Relaxed structures: amorphous SiO2/HfO2 with an oxide layer of 75% Ca and 25% Tm

Each slab has the added oxide between SiO2 below and HfO2 above. Learned potentials melted, quenched and relaxed it. DFT then relaxed only its middle, for up to 12 steps.

A slab (Ca6Hf24O105Si24Tm2), relaxed in r2SCAN:
161
Lattice="10.5 0 0 0 10.5 0 0 0 29" pbc="T T F"
O 4.413 2.258 5.349
O 3.94 5.146 5.399
O 2.058 3.404 5.538
O 4.41 7.723 5.654
O 5.436 10.142 5.741
O 2.868 0.084 5.81
O 1.858 6.798 5.809
Si 3.628 3.621 5.883
O 9.622 7.086 5.857
O 0.536 1.276 6.047
O 7.02 7.79 6.015
Si 4.308 0.776 6.098
Si 3.434 6.524 6.135
O 0.703 9.109 6.228
Si 5.616 8.594 6.304
O 10.113 3.799 6.379
Si 0.883 2.815 6.467
O 7.891 5.193 6.488
Si 0.564 7.515 6.485
Si 1.424 10.497 6.546
Si 8.194 6.815 6.609
O 8.135 2.381 7.2
Si 8.693 3.921 7.152
O 3.928 3.719 7.472
O 4.317 1.161 7.69
O 3.536 6.479 7.745
O 5.439 8.671 7.921
O 1.507 2.741 7.983
O 0.491 7.145 8.082
O 1.609 0.13 8.168
O 6.822 0.281 8.218
O 8.406 7.182 8.189
Si 4.563 2.6 8.427
Si 7.302 1.797 8.484
O 6.127 2.892 8.524
O 8.848 4.271 8.713
Si 1.221 1.483 8.971
Si 9.74 7.282 9.128
Si 6.03 9.64 9.072
O 10.153 1.359 9.274
Si 4.076 6.46 9.254
O 5.672 6.071 9.427
O 7.867 1.879 9.998
O 4.138 2.57 9.96
O 3.232 5.314 10.038
O 7.133 9.067 10.033
O 4.792 10.083 10.046
O 3.823 7.769 10.143
Si 9.019 4.64 10.245
O 9.843 6.023 10.187
O 9.523 8.44 10.245
O 1.868 1.622 10.444
Si 9.366 1.863 10.598
O 7.528 4.663 10.857
Si 6.357 5.758 10.876
O 9.801 3.433 11.004
Si 8.059 8.393 11.122
Si 3.96 9.087 11.095
Si 3.21 2.164 11.213
O 7.153 7.051 11.489
Si 3.541 5.096 11.612
O 2.476 9.479 11.646
O 9.513 1.018 11.904
O 2.903 3.619 11.937
O 5.165 5.245 11.857
Ca 0.145 9.615 12.141
O 3.769 1.232 12.352
O 4.758 8.947 12.516
O 8.405 9.007 12.523
O 2.8 6.053 12.644
Ca 1.024 4.46 13.212
O 9.773 5.723 13.443
Hf 3.142 10.209 13.608
Ca 8.69 2.243 13.668
Ca 6.648 8.184 13.72
O 1.189 10.286 13.93
O 0.338 2.577 14.175
Tm 3.508 6.625 14.578
O 7.932 4.285 14.69
Si 9.028 5.525 14.828
O 3.339 8.668 14.916
O 6.713 1.825 14.956
O 5.538 6.602 15.053
O 9.306 0.554 15.234
O 2.997 1.06 15.229
O 2.098 5.167 15.216
Hf 0.789 1.139 15.374
O 8.229 6.838 15.381
O 6.615 9.104 15.914
O 10.062 4.947 15.994
Hf 6.815 3.48 16.132
Hf 7.606 0.436 16.179
Si 1.108 4.662 16.403
O 1.463 3.052 16.628
O 4.832 3.826 16.63
Hf 6.626 7.17 16.605
Hf 3.481 2.386 16.803
Ca 3.667 9.567 16.924
O 7.932 2.29 17.15
O 4.844 0.961 17.286
O 1.465 0.172 17.363
O 7.333 5.172 17.468
O 1.384 5.567 17.719
O 4.975 6.689 17.875
O 8.423 10.331 17.889
O 7.726 7.681 18.517
O 3.523 2.68 18.744
Tm 4.834 4.406 18.897
O 2.497 8.234 18.91
O 4.953 9.33 18.851
Hf 8.099 5.888 19.161
Hf 1.28 10.006 19.188
Hf 4.915 1.044 19.323
Ca 8.202 1.961 19.324
O 6.093 2.745 19.258
O 10.427 8.319 19.259
Hf 1.217 6.621 19.365
Hf 4.397 7.623 19.5
Hf 8.508 9.337 19.476
O 2.993 0.273 19.932
O 9.994 0.269 19.934
O 9.976 5.572 19.863
O 3.115 5.826 19.91
O 6.809 0.174 19.971
O 6.372 5.622 20.001
O 1.284 1.696 21.568
O 4.785 1.694 21.566
O 8.286 1.694 21.566
O 1.284 6.947 21.575
O 4.784 6.945 21.57
O 8.289 6.944 21.573
O 1.287 4.421 21.768
O 4.785 4.42 21.766
O 8.288 4.419 21.765
O 1.287 9.669 21.765
O 4.787 9.668 21.762
O 8.29 9.667 21.765
Hf 6.539 0.282 22.05
Hf 3.037 0.283 22.05
Hf 10.038 0.283 22.052
Hf 3.036 5.535 22.058
Hf 6.538 5.532 22.056
Hf 10.037 5.535 22.059
Hf 1.286 2.947 23.154
Hf 4.786 2.945 23.151
Hf 8.287 2.945 23.152
Hf 1.287 8.2 23.158
Hf 4.787 8.198 23.154
Hf 8.289 8.197 23.156
O 3.039 1.652 23.521
O 6.537 1.653 23.519
O 10.034 1.651 23.524
O 3.042 6.904 23.53
O 6.534 6.904 23.525
O 10.035 6.902 23.534
O 3.035 4.093 23.581
O 6.537 4.093 23.579
O 10.037 4.092 23.581
O 3.036 9.345 23.578
O 6.538 9.345 23.577
O 10.039 9.344 23.581

A slab (Ca6Hf24O105Si24Tm2), relaxed in r2SCAN:
161
Lattice="10.5 0 0 0 10.5 0 0 0 29" pbc="T T F"
O 0.461 9.756 5.349
O 0.655 1.933 5.454
O 9.621 7.134 5.544
O 3.019 0.403 5.782
O 9.746 4.379 5.848
Si 1.363 0.512 5.958
Si 9.87 8.713 6.042
O 8.379 9.39 6.032
Si 10.28 2.947 6.439
Si 9.252 5.818 6.492
O 5.738 10.232 6.461
Si 4.124 10.233 6.839
O 7.651 5.815 6.897
O 3.642 8.702 6.9
O 8.962 2.128 6.977
O 4.944 6.432 6.975
Si 7.14 9.61 7.089
O 2.16 6.698 7.438
O 0.056 8.493 7.495
O 1.25 0.537 7.575
Si 3.674 7.267 7.61
Si 6.43 6.566 7.69
O 0.745 3.134 7.754
O 10.139 5.967 7.848
O 6.796 8.162 7.753
Si 0.728 7.141 8.091
O 7.773 0.113 8.203
O 4.055 0.388 8.332
Si 8.644 1.46 8.429
Si 0.999 1.764 8.611
O 10.077 1.309 9.244
O 7.738 2.511 9.17
O 6.143 5.999 9.211
O 3.961 7.389 9.206
O 2.235 1.807 9.63
O 1.28 7.083 9.657
Si 3.514 0.813 9.794
Si 2.79 6.959 10.289
Ca 8.239 4.106 10.432
Si 5.329 5.954 10.627
O 3.178 9.96 10.625
O 4.547 1.597 10.738
O 3.665 5.619 10.74
O 6.114 4.723 11.374
O 5.548 7.299 11.539
O 0.833 9.809 11.579
O 2.59 7.731 11.718
O 8.79 0.141 11.902
O 6.811 1.784 11.925
Si 2.342 9.372 11.876
O 9.197 2.787 11.961
O 8.718 5.643 11.959
O 9.427 8.128 12.038
Si 5.247 1.764 12.171
Si 9.927 9.611 12.37
Si 8.322 1.587 12.496
O 4.781 3.16 12.87
O 1.368 3.917 12.917
Si 8.816 6.904 12.906
Si 5.866 4.359 12.989
Si 5.742 7.184 13.175
O 4.971 0.616 13.305
Ca 2.461 5.822 13.412
O 2.827 9.718 13.363
O 5.043 5.706 13.458
O 7.32 7.449 13.468
Ca 9.549 4.215 13.574
O 7.106 4.098 13.927
O 10.215 9.78 13.94
O 8.27 1.488 14.137
O 2.654 1.65 14.099
Si 1.702 2.97 14.155
O 9.677 6.528 14.216
O 5.017 8.133 14.22
Si 3.619 0.352 14.254
Ca 6.606 9.742 14.817
O 0.294 2.558 14.857
O 2.477 4.097 15.108
O 2.058 7.153 15.126
Hf 10.035 0.721 15.379
O 4.278 10.267 15.619
Ca 6.803 2.723 15.742
Ca 0.081 8.033 15.661
O 4.677 2.727 15.854
Tm 3.711 7.803 16.001
O 8.438 10.174 15.951
O 1.153 10.279 16.034
Si 3.747 3.959 16.097
O 4.56 5.393 16.159
O 10.092 1.29 17.622
O 3.042 3.96 17.627
O 6.293 9.166 17.596
O 6.481 1.302 17.729
O 6.786 4.006 17.705
O 3.107 9.133 17.7
O 10.112 4.04 17.807
O 10.164 6.519 17.759
O 10.148 9.161 17.845
O 3.044 1.206 17.916
O 3.112 6.519 17.923
O 6.697 6.492 17.943
Hf 4.77 0.011 18.038
Hf 1.331 10.409 18.038
Tm 8.264 10.37 18.034
Hf 1.325 5.23 18.211
Hf 5.043 5.299 18.178
Hf 8.432 5.204 18.282
Hf 10.094 2.545 19.295
Hf 6.635 2.569 19.328
Hf 6.507 7.968 19.343
Hf 3.101 2.57 19.357
Hf 3.083 7.918 19.416
Hf 10.085 7.879 19.369
O 4.866 3.745 19.455
O 1.398 3.763 19.561
O 8.37 3.751 19.647
O 8.258 8.891 19.575
O 1.381 9.001 19.615
O 4.78 9.107 19.609
O 1.264 1.244 19.765
O 4.867 1.238 19.776
O 8.354 1.271 19.773
O 1.315 6.448 19.809
O 8.475 6.414 19.846
O 4.866 6.529 19.815
O 3.095 2.376 21.483
O 6.597 2.377 21.484
O 10.098 2.374 21.486
O 3.099 7.626 21.481
O 6.601 7.627 21.48
O 10.101 7.627 21.479
O 3.099 5.099 21.679
O 6.596 5.099 21.678
O 10.095 5.099 21.68
O 3.097 10.349 21.676
O 10.098 10.348 21.68
O 6.6 10.351 21.678
Hf 1.347 0.963 21.968
Hf 4.849 0.963 21.965
Hf 8.349 0.964 21.969
Hf 1.347 6.213 21.964
Hf 4.848 6.214 21.965
Hf 8.345 6.213 21.966
Hf 3.097 3.626 23.068
Hf 6.595 3.626 23.068
Hf 10.096 3.627 23.07
Hf 3.097 8.877 23.066
Hf 6.599 8.877 23.066
Hf 10.098 8.874 23.067
O 1.348 2.331 23.44
O 4.847 2.33 23.438
O 8.349 2.332 23.441
O 1.347 7.581 23.435
O 4.85 7.582 23.436
O 8.348 7.582 23.437
O 1.347 4.772 23.491
O 4.847 4.773 23.492
O 8.344 4.772 23.494
O 1.348 10.022 23.493
O 4.847 10.023 23.49
O 8.347 10.023 23.495

A slab (Ca6Hf24O105Si24Tm2), relaxed in r2SCAN:
161
Lattice="10.5 0 0 0 10.5 0 0 0 29" pbc="T T F"
O 3.448 8.718 5.302
O 6.03 9.548 5.431
O 0.634 7.739 5.456
O 8.596 8.468 5.79
O 4.009 0.845 5.898
Si 2.166 7.961 6.027
Si 4.506 9.771 6.013
O 7.993 0.663 6.063
O 9.42 3.087 6.181
Si 7.485 9.611 6.204
O 9.349 5.873 6.273
O 2.666 6.396 6.254
Si 9.773 7.464 6.346
O 10.472 0.589 6.447
O 3.148 3.468 6.365
Si 9.185 1.55 6.741
Si 3.411 1.947 6.96
Si 9.834 4.478 6.987
Si 2.521 4.906 6.962
O 0.948 4.583 7.136
O 1.863 9.152 7.142
Si 1.078 0.036 7.503
O 2.069 1.305 7.619
O 4.611 9.432 7.611
O 7.209 9.273 7.767
O 10.144 7.732 7.923
O 8.902 1.745 8.341
O 4.399 2.02 8.258
O 3.348 5.159 8.319
O 9.188 4.302 8.475
Si 5.838 8.989 8.565
O 0.243 10.16 8.843
O 5.655 7.423 8.954
Si 10.421 8.579 9.289
Si 9.515 2.174 9.846
O 5.355 9.782 9.847
Si 4.533 2.107 9.854
Si 8.608 4.709 9.928
Si 3.529 5.008 9.934
O 7.215 5.488 9.913
O 0.42 3.058 10.011
O 1.224 8.072 10.088
O 6.085 1.803 10.252
O 4.074 3.55 10.347
Si 6.097 6.617 10.263
O 9.198 8.258 10.325
O 2.04 5.147 10.519
O 7.673 10.157 10.479
O 8.412 3.204 10.566
O 3.763 0.998 10.725
O 9.855 5.349 10.748
O 4.653 5.964 10.671
Si 6.215 0.271 10.756
O 9.664 1.068 11.019
Si 0.694 4.389 10.986
O 6.83 7.633 11.317
Si 8.023 8.799 11.305
Si 1.445 8.369 11.687
O 2.859 9.185 11.796
O 1.629 1.085 11.858
Si 3.06 0.289 11.999
Si 0.138 0.543 12.228
O 0.283 9.428 12.192
O 5.818 10.448 12.266
O 1.353 7.034 12.529
O 0.765 4.065 12.57
O 8.114 9.326 12.853
Ca 8.869 2.987 13.056
O 3.518 0.634 13.484
Si 6.901 10.317 13.514
O 10.282 1.291 13.586
O 7.12 4.506 13.583
O 7.303 1.382 13.732
Ca 1.833 2.382 13.884
Hf 1.037 5.836 14.113
O 9.477 5.391 14.371
O 3.035 5.683 14.523
Ca 5.144 6.809 14.523
O 6.141 9.47 14.646
Tm 5.901 2.949 14.665
Si 7.921 5.248 14.825
O 3.728 2.851 14.943
O 7.341 6.677 15.341
O 0.825 7.404 15.339
Tm 4.23 10.365 15.421
O 1.203 4.233 15.536
O 5.279 4.831 15.818
O 3.99 8.154 15.89
O 5.732 1.35 16.012
O 7.686 4.093 16.005
Hf 3.346 4.391 16.095
Ca 9.205 7.87 16.098
O 2.16 10.15 16.146
Hf 2.157 8.238 16.593
O 10.091 9.649 17.375
Ca 0.848 1.06 17.46
Hf 0.673 4.591 17.485
O 2.469 5.935 17.508
O 10.005 6.208 17.465
O 10.005 2.981 17.565
Hf 6.428 4.459 17.606
O 2.265 3.279 17.729
Ca 6.003 8.285 17.664
O 4.54 10.137 17.686
Hf 5.984 1.162 17.937
O 4.852 3.18 17.932
O 5.302 6.087 18.186
O 7.301 10.266 18.228
O 7.328 2.604 18.279
O 8.068 7.841 18.327
O 2.495 8.328 18.621
Hf 9.074 9.687 18.99
O 7.832 4.894 19.052
O 2.339 1.007 19.163
Hf 8.999 3.005 19.24
Hf 3.645 6.502 19.171
Hf 9.133 6.454 19.224
Hf 3.404 2.775 19.328
Hf 3.51 9.91 19.395
O 9.79 1.119 19.571
O 10.421 4.629 19.596
O 4.88 1.199 19.712
O 10.207 8.131 19.749
O 4.817 8.207 19.706
O 3.608 4.671 19.91
O 1.57 2.917 21.276
O 6.82 2.907 21.277
O 1.573 6.405 21.271
O 6.822 6.409 21.274
O 1.572 9.908 21.275
O 6.823 9.903 21.276
O 4.295 2.906 21.47
O 9.543 2.911 21.468
O 4.297 6.406 21.467
O 9.546 6.409 21.464
O 4.296 9.905 21.467
O 9.548 9.911 21.47
Hf 0.16 1.162 21.76
Hf 5.411 1.156 21.761
Hf 0.163 4.66 21.758
Hf 5.412 4.657 21.76
Hf 0.163 8.157 21.755
Hf 5.415 8.155 21.76
Hf 2.826 2.908 22.859
Hf 8.077 2.908 22.86
Hf 2.827 6.405 22.856
Hf 8.08 6.406 22.858
Hf 2.828 9.905 22.858
Hf 8.078 9.906 22.859
O 1.534 1.163 23.229
O 6.783 1.157 23.23
O 1.535 4.663 23.233
O 6.786 4.66 23.23
O 1.536 8.157 23.227
O 6.787 8.158 23.234
O 3.974 1.154 23.283
O 9.224 1.159 23.285
O 3.977 4.656 23.284
O 9.227 4.658 23.283
O 3.976 8.155 23.284
O 9.228 8.156 23.28

A slab (Ca6Hf24O105Si24Tm2), relaxed in r2SCAN:
161
Lattice="10.5 0 0 0 10.5 0 0 0 29" pbc="T T F"
O 0.962 0.732 5.413
O 6.463 9.793 5.36
O 8.982 10.395 5.421
O 3.79 0.089 5.641
O 8.366 7.775 5.598
O 9.45 2.54 5.662
O 7.145 3.904 5.741
Si 7.912 9.303 5.939
Si 9.97 1.032 6.021
O 9.337 5.275 5.971
O 4.889 5.607 6.044
O 4.597 8.189 6.088
Si 5.062 9.721 6.198
Si 2.286 0.317 6.277
O 4.737 3.018 6.284
Si 8.681 3.822 6.309
Si 5.747 4.28 6.476
Si 9.066 6.73 6.653
Si 4.341 6.861 6.949
O 0.046 7.358 6.983
O 1.889 9.407 6.989
O 2.49 1.681 7.151
O 2.732 6.909 7.294
Si 3.699 2.698 7.474
Si 1.471 7.931 7.546
O 9.979 0.842 7.637
O 7.829 9.237 7.573
O 5.452 10.163 7.737
O 8.748 3.639 7.928
O 8.011 6.479 7.912
O 3.157 4.156 8.014
O 6.177 4.528 8.026
O 5.326 6.929 8.258
Si 6.609 5.971 8.633
Si 6.807 9.943 8.627
O 4.516 2.015 8.693
O 0.675 4.201 8.653
O 7.785 0.693 9.068
Si 9.398 0.837 9.138
O 1.389 8.32 9.14
Si 9.709 3.743 9.197
Si 2.156 4.249 9.244
O 2.522 0.235 9.941
O 9.821 2.258 9.865
Si 3.478 1.589 9.98
O 6.5 9.114 10
O 10.299 10.282 9.964
O 2.382 2.849 10.097
O 2.454 5.581 10.102
O 6.984 6.039 10.149
Si 1.27 9.568 10.196
O 9.236 4.708 10.368
Si 8.318 5.851 11.066
O 4.279 1.708 11.386
O 4.728 5.32 11.376
O 9.155 7.128 11.4
O 6.983 1.47 11.558
Si 3.155 5.584 11.56
Si 6.488 8.954 11.667
O 1.262 9.07 11.713
Ca 0.781 2.467 11.988
O 5.221 9.942 12.149
Si 5.596 1.073 12.192
O 5.956 7.49 12.182
O 2.245 4.425 12.377
O 7.465 5.288 12.369
O 7.827 9.414 12.41
Si 5.887 5.878 12.502
O 2.799 6.701 12.727
O 9.527 3.083 13.042
Tm 9.651 8.389 13.014
Ca 2.866 9.414 13.218
O 1.862 1.036 13.353
Tm 8.21 1.518 13.354
Si 1.817 5.593 13.611
O 5.663 1.568 13.732
Ca 4.179 3.403 13.726
O 0.362 6.198 13.662
O 9.857 0.157 13.761
O 5.343 5.277 13.835
Ca 9.027 4.921 14.202
Si 0.795 0.528 14.483
O 8.481 7.342 14.542
O 2.416 4.779 14.838
O 1.308 9.592 15.062
O 8.037 2.314 15.4
O 0.621 1.754 15.603
O 3.749 2.418 15.611
Hf 7.351 7.511 16.111
Ca 5.752 1.537 16.217
Hf 2.188 3.266 16.32
O 6.199 5.961 16.261
O 6.3 9.193 16.296
O 0.207 4.205 16.443
Hf 9.398 2.459 16.737
Ca 0.248 9.17 17.25
O 3.346 4.569 17.462
O 8.891 7.473 17.463
O 9.467 0.613 17.565
O 4.375 0.406 17.709
O 8.635 4.209 17.655
O 3.864 7.68 17.712
Hf 4.963 5.831 17.802
Hf 10.278 5.538 18.036
O 2.049 2.275 18.146
Hf 5.293 9.161 18.08
O 1.033 7.125 18.166
O 7.177 2.011 18.291
O 6.314 7.304 18.506
O 1.738 9.651 18.814
O 5.906 4.522 18.896
Hf 3.001 0.705 19.11
O 6.924 9.646 19.142
Hf 8.344 0.613 19.24
O 0.909 4.54 19.197
Hf 7.645 3.772 19.293
Hf 2.567 7.804 19.259
Hf 2.778 4.005 19.351
Hf 8.061 7.782 19.356
O 3.651 5.911 19.731
O 8.95 5.882 19.695
O 4.048 9.326 19.815
O 9.348 9.302 19.779
O 3.908 2.384 19.893
O 9.155 2.378 19.868
O 7.965 0.62 21.442
O 7.965 4.116 21.443
O 7.967 7.613 21.44
O 2.712 0.614 21.457
O 2.712 4.103 21.463
O 2.715 7.602 21.456
O 5.235 0.616 21.64
O 5.237 4.114 21.646
O 5.239 7.612 21.636
O 10.493 7.616 21.647
O 10.489 0.616 21.652
O 10.49 4.114 21.655
Hf 4.117 2.364 21.942
Hf 9.374 2.366 21.934
Hf 4.12 5.862 21.941
Hf 9.375 5.866 21.93
Hf 4.122 9.362 21.934
Hf 9.377 9.366 21.931
Hf 1.457 0.612 23.043
Hf 6.706 0.616 23.025
Hf 1.455 4.111 23.047
Hf 6.709 4.116 23.028
Hf 1.457 7.611 23.041
Hf 6.708 7.615 23.023
O 2.748 2.356 23.421
O 7.996 2.369 23.4
O 2.748 5.86 23.416
O 7.997 5.87 23.395
O 2.749 9.357 23.404
O 7.996 9.366 23.392
O 0.305 2.363 23.471
O 5.557 2.365 23.462
O 0.305 5.866 23.468
O 5.557 5.869 23.462
O 0.306 9.363 23.469
O 5.557 9.366 23.455

A slab (Ca6Hf24O105Si24Tm2), relaxed in r2SCAN:
161
Lattice="10.5 0 0 0 10.5 0 0 0 29" pbc="T T F"
O 3.967 4.629 5.356
O 3.258 1.998 5.591
O 1.226 3.705 5.647
O 4.621 7.228 5.689
Si 2.859 3.557 5.951
O 6.643 5.344 6.019
Si 5.016 5.669 6.103
O 9.648 1.973 6.42
O 9.304 4.615 6.399
O 6.356 9.007 6.354
O 3.869 9.921 6.408
O 8.404 7.239 6.457
Si 10.417 3.417 6.63
Si 4.815 8.59 6.623
O 8.76 9.915 6.58
Si 3.644 0.997 6.838
Si 8.084 5.656 6.784
Si 7.81 8.662 6.986
Si 8.967 0.831 7.368
O 5.014 1.647 7.427
O 2.965 3.715 7.562
O 4.716 5.544 7.681
O 7.546 1.38 7.927
O 2.458 1.23 7.98
O 0.539 3.223 8.149
O 4.599 8.04 8.152
O 2.336 6.853 8.336
O 8.011 5.58 8.412
Si 2.073 2.758 8.515
Si 6.07 1.26 8.574
Si 3.93 6.607 8.579
O 7.625 8.585 8.619
O 9.85 0.458 8.663
O 5.637 10.237 8.942
O 10.43 6.488 9.136
O 0.984 8.976 9.228
Si 1.228 7.396 9.464
O 5.828 2.361 9.706
Si 9.054 5.757 9.655
Si 6.567 9.181 9.716
Si 10.498 10.066 9.854
O 4.406 6.155 10.041
O 2.395 2.824 10.085
O 9.277 4.205 10.183
O 5.736 8.215 10.684
O 9.606 9.008 10.707
O 7.369 10.072 10.82
O 8.435 6.534 10.91
O 0.509 0.588 11.046
O 1.642 7.419 11.062
O 2.397 5.122 11.234
Si 5.75 2.608 11.284
Si 5.153 6.848 11.283
Si 2.797 3.588 11.454
Si 8.701 3.72 11.605
O 7.141 3.321 11.678
O 4.439 3.488 11.705
Si 8.461 9.361 11.764
O 6.286 6.02 12.041
O 5.62 1.194 12.051
Si 2.414 6.461 12.137
O 9.605 2.509 12.207
Si 10.303 1.043 12.447
O 3.946 7.087 12.373
Si 7.865 6.366 12.531
O 8.879 4.906 12.706
O 8.004 8.122 12.673
O 2.099 3.19 12.832
O 9.069 10.476 12.79
Si 5.314 1.098 13.625
O 1.956 6.237 13.653
O 0.539 1.073 13.854
O 3.718 1.077 13.897
Ca 10.496 3.605 14.201
O 7.586 6.289 14.162
O 5.973 10.315 14.322
O 5.814 2.442 14.421
Tm 3.414 3.095 14.537
Ca 6.834 8.254 14.753
Ca 0.036 9.6 14.889
Ca 6.81 4.452 15.018
Ca 3.55 9.85 15.165
Tm 3.29 6.567 15.396
Ca 7.51 1.039 15.557
O 1.661 3.502 15.618
O 1.841 8.444 15.643
O 8.655 3.219 15.688
O 4.788 8.061 15.67
O 8.546 9.341 15.672
O 4.417 4.637 15.764
O 3.463 2.013 17.266
O 6.796 4.597 17.346
O 0.01 9.856 17.338
O 6.923 7.407 17.413
O 3.389 9.771 17.423
O 6.67 9.942 17.353
O 10.281 1.977 17.469
O 6.781 2.116 17.481
Hf 1.528 3.132 17.526
O 3.254 7.139 17.491
O 10.242 7.374 17.468
Hf 8.6 8.742 17.57
Hf 8.631 3.368 17.711
Hf 1.576 8.561 17.688
Hf 5.144 8.621 17.71
Hf 5.001 3.489 17.758
O 0.115 4.519 17.904
O 2.976 4.378 18.198
Hf 6.874 6.013 18.908
Hf 3.366 0.708 18.952
Hf 10.386 0.664 18.981
Hf 6.791 0.753 18.988
Hf 10.164 6.122 19.016
Hf 3.45 6.031 19.106
O 8.577 10.126 19.052
O 5.169 4.88 19.214
O 8.52 4.88 19.153
O 1.645 9.998 19.229
O 5.073 10.097 19.27
O 1.62 2.061 19.4
O 8.562 2.12 19.439
O 5.028 2.172 19.412
O 1.56 7.093 19.415
O 5.092 7.382 19.398
O 8.548 7.395 19.458
O 3.328 0.949 21.122
O 10.323 0.948 21.117
O 6.825 0.951 21.12
O 3.327 6.199 21.12
O 6.821 6.199 21.122
O 10.326 6.198 21.117
O 3.329 3.476 21.313
O 6.822 3.477 21.314
O 10.327 3.474 21.312
O 3.328 8.725 21.313
O 6.824 8.727 21.312
O 10.325 8.726 21.312
Hf 1.578 2.36 21.6
Hf 5.075 2.358 21.604
Hf 8.574 2.36 21.602
Hf 1.576 7.611 21.599
Hf 5.076 7.609 21.603
Hf 8.575 7.611 21.601
Hf 3.328 4.945 22.704
Hf 6.825 4.944 22.706
Hf 10.327 4.945 22.701
Hf 3.328 10.195 22.704
Hf 6.826 10.196 22.704
Hf 10.327 10.198 22.701
O 1.572 0.991 23.074
O 5.08 0.989 23.08
O 8.578 0.99 23.076
O 1.579 3.797 23.127
O 5.074 3.795 23.135
O 8.575 3.796 23.128
O 1.573 6.239 23.07
O 5.076 6.238 23.078
O 8.577 6.237 23.071
O 1.578 9.05 23.125
O 5.077 9.046 23.131
O 8.575 9.047 23.127

A slab (Ca6Hf24O105Si24Tm2), relaxed in r2SCAN:
161
Lattice="10.5 0 0 0 10.5 0 0 0 29" pbc="T T F"
O 2.502 4.258 5.248
O 5.231 5.897 5.47
O 10.445 3.09 5.667
Si 3.899 4.96 5.898
O 7.493 2.953 6.092
O 7.966 6.501 6.127
O 4.702 3.563 6.225
Si 1.437 3.488 6.261
Si 9.06 3.06 6.607
Si 6.396 6.218 6.614
O 0.376 6.528 6.64
O 2.119 2.193 6.925
O 3.147 6.063 6.87
Si 6.14 3.351 6.974
Si 9.309 6.097 7.01
O 9.16 4.525 7.251
O 5.918 7.503 7.47
O 9.197 1.808 7.64
O 1.319 4.409 7.621
O 6.425 4.864 7.552
Si 1.668 5.991 7.561
O 5.834 2.175 8.044
O 5.696 10.062 8.209
O 3.481 0.656 8.29
Si 2.323 1.757 8.478
O 9.209 6.753 8.458
Si 6.169 8.598 8.63
Si 5.029 0.92 8.709
O 7.749 8.847 8.821
O 0.892 1.212 8.999
O 1.892 6.64 9.04
Si 9.854 1.72 9.123
O 3.036 2.967 9.289
O 9.282 3.272 9.639
Si 8.742 7.648 9.712
O 4.205 5.745 9.94
O 5.448 8.015 9.925
O 9.284 0.707 10.293
O 5.015 0.83 10.351
O 6.777 4.39 10.437
Si 2.671 6.207 10.374
O 9.823 8.617 10.504
Si 8.475 4.449 10.575
O 8.609 6.155 10.613
Si 2.955 3.475 10.81
Si 5.358 5.046 10.925
O 2.058 4.812 10.965
Si 9.891 10.049 11.307
O 4.422 3.797 11.477
O 2.374 7.298 11.525
Si 5.79 7.884 11.485
O 2.098 2.386 11.579
O 7.346 8.293 11.672
O 0.82 0.115 11.869
Si 4.958 0.258 11.89
O 5.621 6.323 11.94
O 9.01 3.949 11.999
O 4.901 9.068 12.139
O 3.447 0.406 12.545
Si 1.975 1.098 12.543
O 6.111 0.89 12.728
O 8.961 9.942 12.685
Ca 7.962 1.984 12.992
Si 1.95 7.185 13.141
Si 7.955 8.663 13.187
O 0.857 5.995 13.476
Tm 9.223 5.316 13.632
O 8.8 7.364 13.666
O 7.285 4.021 13.859
O 3.304 6.744 13.931
O 1.518 8.572 13.854
O 1.692 1.663 14
Ca 2.728 4.524 13.982
O 4.598 3.335 14.328
O 6.801 8.838 14.278
Ca 3.856 8.956 14.381
Si 6.065 3.76 14.861
Ca 0.395 0.179 15.079
O 8.921 1.601 15.114
O 6.38 2.293 15.676
Ca 0.487 7.311 15.663
Tm 3.654 2.04 15.817
O 9.404 5.531 15.777
Ca 7.692 7.328 15.816
O 2.75 10.387 15.85
O 6.027 4.974 15.92
O 2.452 3.784 16.011
O 9.515 9.008 16.007
Si 7.858 1.876 16.26
O 7.641 0.624 17.333
O 8.19 3.068 17.375
O 0.617 0.567 17.515
O 0.908 5.918 17.504
O 4.431 0.718 17.6
O 4.317 3.276 17.654
Hf 9.587 4.798 17.69
O 4.112 5.872 17.685
O 0.942 8.554 17.683
O 4.322 8.674 17.666
O 0.616 3.395 17.835
O 7.668 5.751 17.792
O 7.568 8.558 17.782
Hf 2.539 9.954 17.817
Hf 2.455 4.56 17.883
Hf 5.808 4.814 17.937
Hf 9.562 9.72 17.862
Hf 5.969 9.9 18.149
O 2.492 0.928 19.225
Hf 0.652 1.964 19.178
Hf 4.293 2.026 19.233
Hf 0.846 7.223 19.234
Hf 4.153 7.282 19.227
O 9.394 0.829 19.326
Hf 7.828 2.082 19.269
O 9.584 6.131 19.276
Hf 7.745 7.172 19.28
O 6.095 0.879 19.51
O 2.475 6.105 19.527
O 5.908 6.2 19.467
O 2.565 3.39 19.626
O 6.089 3.439 19.553
O 9.518 8.617 19.605
O 9.384 3.407 19.695
O 2.549 8.69 19.661
O 5.943 8.694 19.738
O 0.75 2.268 21.336
O 4.247 2.268 21.337
O 7.75 2.27 21.335
O 0.751 7.518 21.338
O 4.249 7.518 21.339
O 7.753 7.519 21.338
O 0.756 4.795 21.533
O 4.254 4.794 21.532
O 7.755 4.797 21.53
O 0.754 10.044 21.532
O 4.253 10.044 21.532
O 7.754 10.045 21.53
Hf 2.504 3.68 21.822
Hf 6.005 3.681 21.82
Hf 9.504 3.682 21.82
Hf 2.503 8.93 21.824
Hf 6.003 8.932 21.822
Hf 9.503 8.931 21.823
Hf 0.754 1.017 22.92
Hf 4.254 1.017 22.921
Hf 7.755 1.018 22.919
Hf 0.756 6.266 22.923
Hf 4.256 6.265 22.923
Hf 7.756 6.266 22.922
O 2.5 2.31 23.295
O 6.001 2.311 23.291
O 9.501 2.311 23.292
O 2.507 5.118 23.347
O 6.007 5.12 23.346
O 9.505 5.12 23.346
O 2.501 7.56 23.298
O 6.002 7.561 23.294
O 9.504 7.561 23.296
O 2.505 10.369 23.346
O 6.006 10.37 23.345
O 9.504 10.369 23.346
